Relaxed structures from a DFT study of an O vacancy near the interface of amorphous HfO2 on amorphous InGaZnO4

They can include metastable forms and reference structures, such as a clean host or a free molecule. Learned potentials proposed many of the starting structures, and made any amorphous part.

A periodic cell (Ga20Hf40In20O159Zn20, charge +1, net moment 1 μB), relaxed in HSE06:
259
Lattice="11 0 0 0 11 0 0 0 26.3517" pbc="T T T"
O 7.907 1.039 0.01
O 6.119 8.403 0.069
In 1.754 9.33 0.257
O 4.43 5.733 0.446
O 5.212 0.077 0.457
Ga 0.917 4.359 0.727
O 3.48 8.296 0.671
In 9.503 2.195 0.881
O 10.424 5.624 0.897
Zn 5.279 2.021 1.006
O 0.231 8.003 1.12
O 7.685 9.793 1.501
Zn 7.033 7.531 1.596
O 7.231 5.444 1.715
In 4.861 9.591 1.83
O 0.779 10.324 1.843
In 1.917 1.061 1.948
O 1.896 5.426 1.947
In 9.737 9.6 1.864
O 0.882 2.904 2.027
Zn 7.313 0.594 2.081
O 3.706 2.151 2.197
Ga 9.042 5.531 2.249
In 3.682 6.624 2.223
O 6.697 2.434 2.328
O 8.841 7.482 2.297
Ga 0.686 6.79 2.457
O 9.302 0.866 2.616
O 9.286 3.674 2.634
O 5.407 7.78 2.757
O 3.227 10.46 2.828
Zn 2.962 3.781 2.869
Zn 6.233 4.212 2.916
O 2.008 7.857 3.114
O 4.53 4.894 3.43
O 5.884 10.867 3.392
O 10.503 5.948 3.63
Ga 1.637 9.638 3.57
Zn 4.263 0.942 3.72
In 0.145 3.874 3.808
Zn 8.197 2.485 3.866
O 10.361 9.323 3.913
O 1.242 0.641 4.09
O 7.72 6.024 4.523
In 9.168 7.634 4.51
In 10.215 0.399 4.588
O 2.036 4.065 4.567
In 5.864 7.232 4.725
O 3.756 6.896 4.886
Ga 6.866 10.415 4.854
O 6.785 3.325 5.008
O 7.34 8.693 4.961
O 8.192 0.718 5.212
O 10.213 2.651 5.171
O 3.768 1.714 5.396
O 2.104 9.479 5.415
In 3.696 4.89 5.485
Ga 7.294 4.855 5.882
In 2.044 0.637 6.081
Zn 5.443 2.206 6.075
Ga 3.056 8.063 6.075
O 6.004 0.125 6.331
O 5.68 5.677 6.274
O 9.95 7.522 6.45
O 10.976 10.748 6.472
O 4.782 8.537 6.702
Zn 0.43 8.802 6.737
Ga 10.636 3.047 6.928
Ga 7.743 1.013 7.082
O 0.101 4.767 7.336
O 1.865 7.43 7.295
O 8.355 4.91 7.383
O 3.363 4.507 7.487
Ga 9.798 6.092 7.55
Ga 4.897 10.195 7.483
O 1.009 1.923 7.566
O 6.482 2.288 7.71
Zn 5.572 7.021 7.7
O 3.16 10.767 7.717
O 9.2 2.174 7.753
Zn 1.781 5.606 7.954
O 8.446 10.602 8.03
In 10.388 0.366 8.401
O 7.176 7.319 8.688
O 0.64 9.534 8.792
In 7.815 3.496 8.942
Zn 2.049 2.237 9.117
O 5.758 10.464 9.061
Ga 4.24 4.573 9.174
O 4.513 6.477 9.213
In 7.565 9.219 9.247
O 10.308 6.641 9.285
Ga 2.392 10.038 9.264
Zn 5.475 1.437 9.469
O 3.915 2.747 9.579
O 2.381 5.442 9.946
O 6.084 4.506 9.983
Ga 10.926 8.302 9.984
O 3.65 8.951 10.031
O 2.141 0.501 10.287
O 7.138 2.03 10.315
O 10.055 0.868 10.352
O 9.14 3.945 10.51
In 6.309 6.609 10.549
Ga 3.171 7.161 10.488
O 9.322 9.023 10.516
Ga 9.626 5.68 10.744
O 1.278 2.761 10.865
O 1.408 7.92 11.032
O 6.498 8.812 11.088
Ga 4.93 9.881 11.123
O 4.964 0.725 11.322
Ga 1.598 4.468 11.341
In 8.305 0.737 11.351
Zn 0.589 0.689 11.528
O 8.182 6.474 11.485
In 3.307 1.925 11.59
Zn 6.582 3.341 11.741
O 4.5 6.702 11.82
O 0.067 5.363 11.894
O 3.179 3.998 12.227
In 8.547 8.384 12.379
In 9.651 3.314 12.625
O 0.396 10.052 12.606
O 4.289 9.483 12.841
O 7.731 2.122 12.94
Ga 4.279 5.254 12.905
Ga 1.068 8.39 12.891
O 8.137 10.492 12.943
O 10.622 1.552 13.21
O 5.856 4.33 13.205
O 10.403 7.586 13.341
O 2.555 1.127 13.354
O 2.092 6.776 13.422
Zn 5.582 8.465 13.695
O 0.829 3.892 13.823
Zn 10.073 10.676 13.826
O 7.29 7.83 13.867
Hf 0.338 5.825 14.019
Zn 3.195 10.418 14.073
Hf 1.233 2.079 14.51
Hf 7.267 0.94 14.61
O 1.891 8.888 14.728
O 4.143 5.527 14.776
O 5.54 2.223 15.14
O 9.702 5.619 15.203
Zn 8.127 6.807 15.155
Hf 5.606 4.229 15.339
Hf 3.032 7.22 15.267
O 8.772 10.82 15.367
O 4.784 8.21 15.477
O 0.471 0.244 15.57
O 8.318 2.321 15.708
O 5.933 10.792 15.721
O 1.407 6.002 15.833
O 2.696 2.594 15.909
O 7.258 5.14 15.865
O 3.155 10.781 16.029
O 10.95 2.668 16.104
Hf 9.165 4.087 16.358
Hf 9.808 1.03 16.571
Hf 4.423 1.232 16.558
Hf 1.382 9.749 16.628
O 7.647 7.808 16.814
Hf 5.995 9.088 16.965
O 10.766 8.165 17.144
O 2.51 7.902 17.186
O 5.288 4.221 17.349
O 10.899 4.528 17.549
Hf 1.662 3.28 17.55
Hf 0.843 6.554 17.724
O 10.124 10.56 17.941
O 5.803 1.461 18.026
O 8.364 4.596 18.071
O 5.239 7.466 18.051
Hf 6.728 5.986 18.171
Hf 9.004 8.658 18.216
O 9.322 2.091 18.281
O 3.363 2.189 18.295
O 7.426 9.967 18.298
O 2.039 10.298 18.379
O 4.847 10.022 18.458
O 2.154 5.057 18.617
O 0.874 2.029 18.856
Hf 3.569 8.486 19.048
Hf 5.153 3.173 19.164
O 8.11 7.083 19.217
Hf 9.937 3.881 19.368
O 10.654 6.008 19.431
O 1.657 7.636 19.588
Hf 6.264 0.225 19.683
Hf 9.841 0.629 19.67
Hf 2.541 0.787 19.743
O 5.861 5.171 19.737
O 10.018 8.674 20.003
O 6.8 2.42 20.162
O 4.525 1.237 20.374
Hf 1.481 5.699 20.514
O 8.204 0.006 20.613
O 8.695 4.764 20.613
O 2.983 9.86 20.597
O 0.528 0.128 20.674
O 4.259 7.548 20.679
O 9.693 2.289 20.843
O 4.117 3.815 20.818
O 0.5 4.024 20.832
Hf 9.303 6.703 20.961
Hf 0.772 9.061 21.077
O 2.274 1.954 21.434
O 6.016 9.955 21.416
Hf 4.719 5.68 21.648
Hf 7.521 3.503 21.701
O 0.259 6.99 21.791
O 7.9 7.838 21.834
Hf 0.412 2.256 21.964
O 2.619 5.932 22.096
Hf 4.136 2.305 22.345
O 6.574 5.194 22.301
Hf 4.201 9.197 22.277
Hf 7.925 9.779 22.324
O 10.137 9.532 22.527
O 2.111 8.68 22.596
O 4.05 0.187 22.84
O 6.17 2.388 22.852
O 9.032 5.751 22.91
O 5.137 7.388 23.097
O 4.21 4.262 23.24
O 8.67 2.986 23.284
O 0.636 0.821 23.481
Hf 1.565 6.988 23.537
O 0.413 3.403 23.581
Hf 7.288 6.745 23.57
O 8.551 0.141 23.899
O 7.325 8.793 24.064
O 3.275 2.08 24.292
Hf 9.701 4.447 24.391
Hf 10.397 10.429 24.367
O 3.984 9.245 24.498
O 6.141 0.312 24.56
Hf 7.286 2.028 24.597
O 0.129 6.027 24.647
O 2.996 6.332 24.738
Hf 4.142 0.222 24.875
O 5.93 5.842 24.887
O 0.651 8.63 24.893
Hf 1.228 2.045 25.057
Hf 4.042 4.367 25.206
O 8.509 6.329 25.299
Hf 4.623 7.42 25.349
O 5.598 3.054 25.716
O 8.278 3.593 25.67
Hf 7.295 10.031 25.768
O 10.79 0.799 25.911
Hf 10.172 7.291 25.891
O 9.324 9.261 25.861
O 10.773 3.341 25.971
O 2.297 3.687 26.008
O 2.398 0.384 26.12
Zn 6.924 4.883 26.257

A periodic cell (Ga40Hf80In40O319Zn40, charge +2), relaxed in HSE06:
519
Lattice="11 11 0 -11 11 0 0 0 26.3517" pbc="T T T"
O 7.897 12.022 0.015
O -4.93 8.401 0.12
O 6.073 8.415 0.059
O -3.146 12.06 0.05
In -9.278 9.32 0.244
In 1.714 9.326 0.256
O 4.379 5.738 0.423
O 4.404 16.709 0.448
O -5.811 11.065 0.462
O 5.158 11.104 0.472
Ga 0.894 4.342 0.719
O -7.559 8.278 0.666
O 3.438 8.293 0.659
Ga 0.889 15.342 0.726
In -1.493 2.165 0.872
O -0.604 5.605 0.885
In -1.504 13.184 0.875
O -0.588 16.632 0.907
Zn -5.752 13.011 0.981
Zn 5.22 13.033 1.012
O 0.197 7.981 1.137
O 0.193 19 1.11
O -3.337 9.795 1.527
O 7.672 9.775 1.484
Zn -4.018 7.488 1.61
Zn 7 7.544 1.581
O -3.804 5.42 1.716
O -3.795 16.459 1.663
In -6.157 9.569 1.828
In 4.823 9.585 1.806
In -1.3 9.552 1.877
O -10.238 10.308 1.854
O 0.733 10.313 1.856
In -9.101 12.044 1.935
In 1.878 12.056 1.926
In -1.282 20.578 1.86
O 0.838 2.877 2.013
O 1.859 5.404 1.962
Zn 7.27 11.586 2.035
O 0.808 13.878 2.019
O 1.861 16.39 1.973
Zn -3.724 11.601 2.087
Ga -1.984 5.509 2.229
In 3.641 6.622 2.189
O -7.325 13.145 2.192
O 3.654 13.161 2.218
Ga -1.993 16.539 2.244
In 3.641 17.609 2.197
O -2.211 7.453 2.322
O 6.641 13.427 2.34
O -2.197 18.477 2.31
O -4.38 13.44 2.351
Ga 0.648 17.778 2.445
Ga 0.657 6.776 2.475
O -1.741 3.661 2.63
O 9.264 11.869 2.621
O -1.756 14.693 2.625
O 5.361 7.774 2.749
O -1.76 11.922 2.667
O -5.647 7.753 2.782
O -7.783 10.444 2.836
O 3.193 10.457 2.822
Zn -4.828 15.242 2.81
Zn 2.945 3.775 2.872
Zn 2.947 14.788 2.92
Zn 6.186 15.209 2.93
O 1.982 7.849 3.12
O 1.982 18.832 3.112
O 4.505 4.907 3.429
O -5.131 10.855 3.411
O 5.856 10.856 3.375
O 4.502 15.912 3.487
O -0.532 5.931 3.636
Ga -9.363 9.618 3.575
Ga 1.616 9.634 3.57
O -0.526 16.947 3.639
Zn -6.748 11.941 3.71
Zn 4.231 11.93 3.714
In 0.119 3.857 3.792
Zn -2.848 13.487 3.825
Zn 8.155 13.459 3.826
In 0.107 14.87 3.799
O -0.705 9.311 3.936
O -0.685 20.317 3.919
O -9.767 11.62 4.095
O 1.206 11.623 4.098
In -1.894 7.609 4.522
O -3.332 17.01 4.482
In -1.876 18.625 4.508
O 2.011 4.031 4.571
O -3.342 5.998 4.56
In -0.819 11.394 4.598
In 10.201 11.392 4.577
O 1.995 15.037 4.608
In -5.206 7.175 4.738
In 5.802 7.206 4.711
Ga 6.844 10.395 4.827
O 3.694 6.866 4.923
Ga -4.16 10.38 4.871
O -3.729 8.645 4.993
O 7.286 8.666 4.97
O 6.773 14.288 5.018
O 3.695 17.873 4.983
O -4.196 14.26 5.062
O -0.783 2.641 5.18
O 8.174 11.692 5.206
O -0.797 13.658 5.191
O -2.817 11.652 5.266
O -8.934 9.451 5.438
O 2.064 9.464 5.425
O -7.242 12.702 5.4
O 3.734 12.698 5.404
In 3.656 4.86 5.504
In 3.617 15.875 5.57
Ga -3.73 15.842 5.84
Ga -3.753 4.816 5.907
Zn 5.431 13.171 6.049
Ga 2.997 8.04 6.102
In -8.972 11.635 6.084
In 2.005 11.625 6.079
Zn -5.552 13.162 6.065
Ga -7.979 8.062 6.16
O -5.375 5.613 6.331
O 5.977 11.107 6.305
O -5.351 16.643 6.267
O -5.001 11.093 6.365
O -1.075 18.524 6.449
O -1.099 7.518 6.471
O -0.043 10.753 6.509
O -0.042 21.764 6.475
O 4.729 8.511 6.707
Zn 0.373 8.812 6.742
Zn 0.391 19.815 6.733
O -6.248 8.52 6.771
Ga -0.359 3.051 6.926
Ga -0.396 14.075 6.941
Ga -3.252 11.986 7.106
Ga 7.733 11.994 7.06
O -2.656 15.918 7.335
O 0.06 4.772 7.389
O -2.686 4.902 7.414
O 1.799 7.46 7.353
Ga 4.868 10.177 7.45
O 0.09 15.779 7.402
O 1.828 18.456 7.396
O 3.301 4.534 7.516
Ga -6.116 10.187 7.52
O 1 1.929 7.594
Ga -1.249 6.095 7.575
O 0.973 12.931 7.607
O 3.278 15.506 7.606
Ga -1.22 17.103 7.56
O -1.81 2.184 7.749
Zn -5.428 7.002 7.72
Zn 5.532 6.989 7.694
O -7.855 10.766 7.718
O 3.139 10.782 7.724
O -4.548 13.237 7.738
O 6.469 13.26 7.694
O -1.813 13.174 7.775
Zn 1.737 5.625 8.015
O 8.438 10.61 8.04
O -2.532 10.64 8.146
Zn 1.737 16.648 8.1
In 10.376 11.39 8.406
In -0.597 11.42 8.451
O -3.802 7.314 8.691
O 7.15 7.294 8.668
O 0.612 20.577 8.806
In -3.19 3.454 8.924
O 0.6 9.586 8.883
In -3.296 14.543 8.874
O 5.738 10.416 9.02
Zn 2.129 13.342 9.037
O -5.244 10.467 9.095
Zn 2.011 2.255 9.168
Ga 4.179 4.574 9.206
O 4.46 6.492 9.219
In 7.535 9.2 9.215
Ga 4.258 15.569 9.247
O -6.465 6.469 9.267
O -0.75 6.636 9.327
In -3.425 9.211 9.284
Ga -8.628 10.041 9.256
Ga 2.382 10.064 9.266
O -0.689 17.698 9.292
Zn 5.515 12.376 9.444
Zn -5.498 12.477 9.485
O -7.107 13.735 9.579
O 3.959 13.711 9.571
O -4.952 15.512 9.939
O 2.358 5.415 10.025
Ga -0.098 8.3 10.039
O -7.353 8.951 9.994
O 6.115 15.506 10.004
Ga -0.091 19.359 10.006
O 3.588 8.959 10.075
O 2.412 16.499 10.13
O -1.792 15.032 10.221
O -8.846 11.488 10.314
O 2.096 11.554 10.285
O 7.159 12.979 10.283
O -3.792 13.075 10.348
O -0.915 0.913 10.363
In -4.659 6.627 10.541
In 6.272 6.597 10.534
Ga 3.132 7.147 10.52
O -0.918 11.981 10.485
Ga 3.191 18.203 10.54
O -1.722 20.048 10.512
O -1.704 9.004 10.581
O -2.028 3.949 10.656
Ga -1.397 16.74 10.729
Ga -1.389 5.67 10.786
O 1.357 13.963 10.788
O 1.276 2.761 10.933
O 1.394 18.954 11.044
O 1.366 7.871 11.082
O -4.52 8.806 11.088
O 6.485 8.779 11.07
Ga -6.068 9.913 11.064
Ga 4.919 9.822 11.152
O -5.983 11.749 11.316
O 5.008 11.657 11.297
In 8.334 11.713 11.352
Ga 1.643 4.447 11.503
In -2.794 11.684 11.45
In -0.606 13.9 11.458
O -2.855 17.459 11.474
Zn 0.611 0.616 11.551
O -2.833 6.432 11.597
Zn 0.726 11.343 11.639
In -7.671 12.899 11.605
In 3.388 12.862 11.559
Ga 1.797 15.549 11.639
Zn 6.817 14.409 11.7
O 4.488 6.707 11.829
O -0.014 5.203 11.921
O -6.432 6.752 11.892
Zn -4.379 14.264 11.856
O -0.078 16.115 11.894
O 3.515 14.923 12.131
O 3.308 3.966 12.209
In -2.493 19.391 12.366
In -1.135 3.255 12.531
In -2.392 8.382 12.525
O 0.214 9.853 12.639
O 0.257 20.974 12.573
O -6.739 9.469 12.752
Ga 4.353 5.252 12.916
O 4.273 9.461 12.862
O 7.881 13.171 12.905
Ga 4.485 16.23 12.896
Ga 1.022 19.353 12.899
Ga 1.018 8.238 12.981
O -2.813 10.407 13.001
O 8.084 10.499 12.951
O -3.419 12.976 13.006
O -0.314 12.622 13.069
O -0.325 1.508 13.201
O 2.464 12.012 13.214
O -5.053 15.367 13.233
O 6.18 15.535 13.198
O -8.422 12.049 13.344
O 2.041 17.661 13.334
O -0.612 18.461 13.264
O -0.641 7.419 13.387
Zn -5.486 8.259 13.434
O 2 6.655 13.469
O 1.204 14.92 13.574
O 0.974 3.829 13.705
Zn 5.569 8.466 13.744
Zn -3.269 5.808 13.812
O -3.792 7.63 13.827
O 7.28 7.816 13.857
Zn -0.917 10.743 13.891
Zn 10.072 10.674 13.869
O -1.679 4.607 14.034
Hf 0.275 16.712 13.967
Zn -7.742 10.347 14.08
Zn 3.164 10.353 14.119
Hf 0.222 5.691 14.18
Hf 1.281 13.103 14.442
Hf 1.292 2.045 14.513
Hf 7.309 11.967 14.595
O 1.841 8.837 14.731
Hf -3.759 11.962 14.697
O 4.154 16.442 14.729
O 1.842 19.813 14.665
O 4.213 5.55 14.764
O -1.395 16.457 15.032
O 5.548 13.232 15.067
Zn -2.904 17.768 15.138
O -5.487 13.221 15.177
Hf 2.951 18.119 15.197
Hf 3.003 7.175 15.301
O -6.319 8.147 15.279
O 8.804 10.838 15.369
O -2.207 10.855 15.414
O 0.511 11.271 15.444
Hf -5.394 15.227 15.375
Hf 5.615 15.206 15.426
O 4.75 8.215 15.492
O -10.5 11.236 15.568
O -5.111 10.768 15.72
O 5.971 10.801 15.707
O 8.306 13.319 15.733
O -3.72 5.183 15.759
O 1.622 5.719 15.837
O -2.717 13.341 15.765
O 2.737 13.591 15.824
O 1.333 16.916 15.786
O -8.29 13.53 15.929
O -0.047 13.731 15.941
O -0.057 2.697 16.001
O -0.834 5.965 15.955
O -7.819 10.688 16.017
O 3.16 10.796 16.012
O -3.774 16.176 15.96
Hf -1.841 4.217 16.217
Hf -1.871 15.063 16.379
Hf 4.456 12.204 16.53
Hf -9.633 9.712 16.623
Hf -1.109 12.055 16.554
Hf 9.824 12.078 16.577
Hf -6.599 12.206 16.571
Hf -5.188 8.961 16.747
Hf 1.285 9.736 16.692
O 7.659 7.813 16.782
O -3.482 8.048 16.927
Hf 5.993 9.074 16.963
O -0.213 8.242 17.143
O 2.471 18.848 17.11
O -0.25 19.115 17.103
O 2.41 7.87 17.168
O 5.297 15.214 17.344
O -5.756 15.197 17.353
Hf 0.576 6.389 17.456
Hf 1.72 14.317 17.484
O -0.111 15.497 17.526
Hf 1.661 3.247 17.57
O -0.144 4.31 17.666
Hf 0.825 17.518 17.717
O -0.553 10.596 17.826
O -5.899 7.35 17.902
O 10.176 10.524 17.904
O -2.704 4.589 17.992
O 5.236 7.453 18.031
O -5.249 12.415 18.041
O 5.842 12.457 18.014
Hf -1.973 8.742 18.149
O -2.646 15.551 18.107
Hf -4.24 6.059 18.163
O 3.423 13.206 18.229
Hf -4.282 16.972 18.168
Hf -1.994 19.646 18.188
O -1.729 1.997 18.319
O 7.441 9.953 18.284
O -8.86 10.223 18.342
O -1.634 13.04 18.257
O -7.654 13.18 18.326
O 2.14 10.275 18.362
O -5.941 9.875 18.474
O 4.868 10.013 18.454
O 2.067 5.085 18.562
O -3.044 10.422 18.561
O 2.166 16.053 18.585
O 0.874 1.88 18.781
O 0.973 13.085 18.761
Hf -7.415 8.445 19.012
Hf 3.506 8.5 19.021
O -2.894 7.165 19.197
Hf -5.871 14.149 19.159
Hf 5.188 14.168 19.166
O -2.882 18.059 19.192
Hf -1.2 3.817 19.333
O -0.436 6.09 19.337
Hf -1.047 14.792 19.36
O -0.339 16.967 19.42
Hf -1.361 11.44 19.635
O 1.662 18.596 19.558
O -5.142 5.208 19.702
O 1.632 7.758 19.683
Hf 6.273 11.208 19.659
Hf 9.868 11.557 19.665
Hf 2.549 11.816 19.685
O -5.162 16.161 19.727
Hf -4.713 11.23 19.759
Hf -8.482 11.747 19.752
O -1.044 8.908 19.986
O -0.979 19.654 19.975
O -4.219 13.417 20.136
O 6.819 13.44 20.179
O 4.537 12.254 20.342
Hf 1.384 5.776 20.38
O -6.491 12.212 20.392
Hf 1.468 16.641 20.501
O -2.387 4.786 20.576
O -6.738 7.519 20.643
O -8.001 9.819 20.576
O 2.975 9.905 20.606
O 8.205 10.971 20.599
O -10.432 11.053 20.644
O 0.472 11.154 20.624
O -2.275 15.703 20.627
O 0.414 4.056 20.744
O 4.233 7.564 20.657
O -1.291 13.187 20.75
O -1.316 2.239 20.837
O -6.881 14.791 20.813
O 4.116 14.813 20.793
O 0.504 14.958 20.825
Hf -1.747 6.701 20.935
O -2.904 11.164 20.927
Hf -1.709 17.66 20.937
Hf 0.768 9.105 21.049
Hf 0.783 20.01 21.046
O -5.026 9.895 21.421
O 6.007 9.951 21.406
O 2.273 12.922 21.41
O -8.764 12.967 21.405
Hf 4.659 5.684 21.615
Hf 4.703 16.675 21.621
Hf -3.483 3.509 21.736
Hf -3.534 14.504 21.683
O 0.166 7.031 21.752
O 0.245 17.947 21.771
O -3.105 18.814 21.811
Hf 0.389 2.339 21.946
O -3.116 7.825 21.861
Hf 0.383 13.13 21.895
O 2.536 5.91 21.999
O 2.606 16.919 22.077
O -4.464 5.181 22.307
Hf -6.807 9.178 22.26
Hf 4.177 9.206 22.252
Hf 7.912 9.756 22.3
Hf -6.901 13.299 22.334
Hf 4.12 13.296 22.33
O -4.474 16.196 22.277
Hf -3.101 9.773 22.402
O -0.879 20.514 22.51
O 2.083 8.675 22.596
O -0.944 9.539 22.584
O 2.092 19.654 22.583
O -6.994 11.171 22.835
O 4.055 11.198 22.835
O -2.015 5.687 22.885
O -4.874 13.385 22.854
O 6.159 13.389 22.867
O -2.005 16.729 22.901
O -5.896 7.364 23.086
O 5.096 7.384 23.076
O 4.153 4.268 23.221
O -2.364 13.942 23.231
O 4.18 15.246 23.226
O -2.321 2.949 23.295
O 0.579 0.857 23.452
Hf 1.533 6.955 23.461
O 0.627 11.764 23.481
O 0.358 14.322 23.536
Hf -3.746 17.734 23.543
Hf 1.55 17.966 23.521
O 0.414 3.451 23.571
Hf -3.737 6.722 23.57
O 8.523 11.112 23.899
O 7.289 8.775 24.042
O -2.495 11.115 24.012
O -3.74 8.756 24.122
Hf 10.384 10.42 24.333
O -7.76 13.071 24.284
O 3.249 13.079 24.289
Hf -1.302 15.395 24.325
Hf -1.327 4.453 24.396
Hf -0.619 10.405 24.395
O -7.034 9.23 24.498
O 3.961 9.253 24.488
O 0.103 6.032 24.622
O -4.894 11.298 24.561
O 6.121 11.303 24.579
Hf -3.735 13.005 24.576
Hf 7.277 13.008 24.598
O 0.104 16.998 24.618
O 2.963 6.336 24.69
O 2.977 17.317 24.737
O -5.091 5.837 24.896
O 0.615 8.633 24.906
Hf -6.888 11.207 24.862
Hf 4.119 11.221 24.874
O -5.109 16.841 24.866
O 0.637 19.61 24.876
Hf 1.204 2.041 25.034
Hf 1.195 13.046 25.026
Hf 4.019 4.362 25.188
Hf 4.006 15.353 25.188
O -2.495 6.313 25.279
Hf -6.396 7.413 25.34
Hf 4.58 7.421 25.314
O -2.53 17.348 25.292
O -2.739 14.583 25.612
O -2.754 3.583 25.669
Hf 7.294 10.006 25.742
O -5.432 14.049 25.701
O 5.57 14.057 25.726
Hf -3.732 10.033 25.795
O -1.689 20.245 25.833
O -0.218 0.778 25.901
Hf -0.842 7.282 25.881
O -1.706 9.241 25.901
O -0.237 11.817 25.923
Hf -0.847 18.268 25.861
O -0.25 3.325 25.956
O 2.274 3.683 26.003
O -0.252 14.354 25.95
O 2.266 14.675 26.003
O -8.625 11.372 26.115
O 2.365 11.375 26.123
Zn -4.05 15.906 26.195
Zn -4.142 4.83 26.267
